Tetragonal Rb2Sc2F4Br3Cl from first principles

Rb2Sc2F4Br3Cl was built from RbScF2Cl2 (P4/mmm; itself a constructed crystal) by replacing 75% of the Cl by Br in an ordered pattern.

How was it computed?
The geometry is from r2SCAN (500 eV cutoff) under symmetry constraints. Values from the hybrid HSE06 and PBEsol follow a separate relaxation.

Computing times, on virtual CPUs of a shared AMD EPYC server
Method | k-points | One run
r2SCAN | 5×5×5 | 77 s on 1 CPU
PBEsol | 5×5×5 | 54 s on 1 CPU
r2SCAN+D3(BJ) | 5×5×5 | 53 s on 1 CPU
DD-RSH-CAM | 3×3×3 | 83 s on 2 CPUs
HSE06 | 3×3×3 | 61 s on 2 CPUs
One run is the wall time to compute the 12-atom cell from scratch, at fixed geometry with those k-points, plus any analysis of its bands, orbitals and charges, which differs between methods. One run of DD-RSH-CAM leaves out the run for its permittivity. Semilocal runs correct the energies, forces and stresses of HSE06 for a coarse k-mesh, and a single run's time leaves them out.

The formation energy's elemental references include the Br2 molecule. The HSE06 k-mesh is coarse, which can put its gap about 0.05 eV off.

Where are the atoms?
data_Rb2Sc2F4Br3Cl
_symmetry_space_group_name_H-M 'I4mm'
_symmetry_Int_Tables_number 107
_cell_length_a 5.747
_cell_length_b 5.747
_cell_length_c 18.005
_cell_angle_alpha 90
_cell_angle_beta 90
_cell_angle_gamma 90
loop_
_atom_site_label
_atom_site_fract_x
_atom_site_fract_y
_atom_site_fract_z
F1 0.2498 0.2498 0.2517
Br1 0 0 0.1026
Br2 0 0 0.6057
Br3 0 0 0.3963
Cl1 0 0 0.8925
Sc1 0 0 0.2492
Sc2 0 0 0.7538
Rb1 0 0.5 0.4965

What does the calculation predict?
Property | r2SCAN | HSE06 | PBEsol
Band gap (eV) | 4.03 | 5.16 | 3.61
Formation energy (eV/atom) | −3.106 | −2.992 | −2.844
Volume per atom (Å³) | 24.78 | 25.00 | 24.24
Mean static permittivity | 7.0 | n/a | 7.9
Bulk modulus (GPa) | n/a | 41 | 42
Harmonic-mean hole mass (m_e) | 1.57 | 1.54 | 1.43

In r2SCAN the gap is nearly direct in this ordered cell; the valence edge is mainly Br p; the conduction edge is mainly Sc d. The hybrid DD-RSH-CAM in a DFT program disagrees on the band gap, giving 7.77 eV.

What is known of its stability?
At 0 K, r2SCAN finds no imaginary vibration at the zone centre.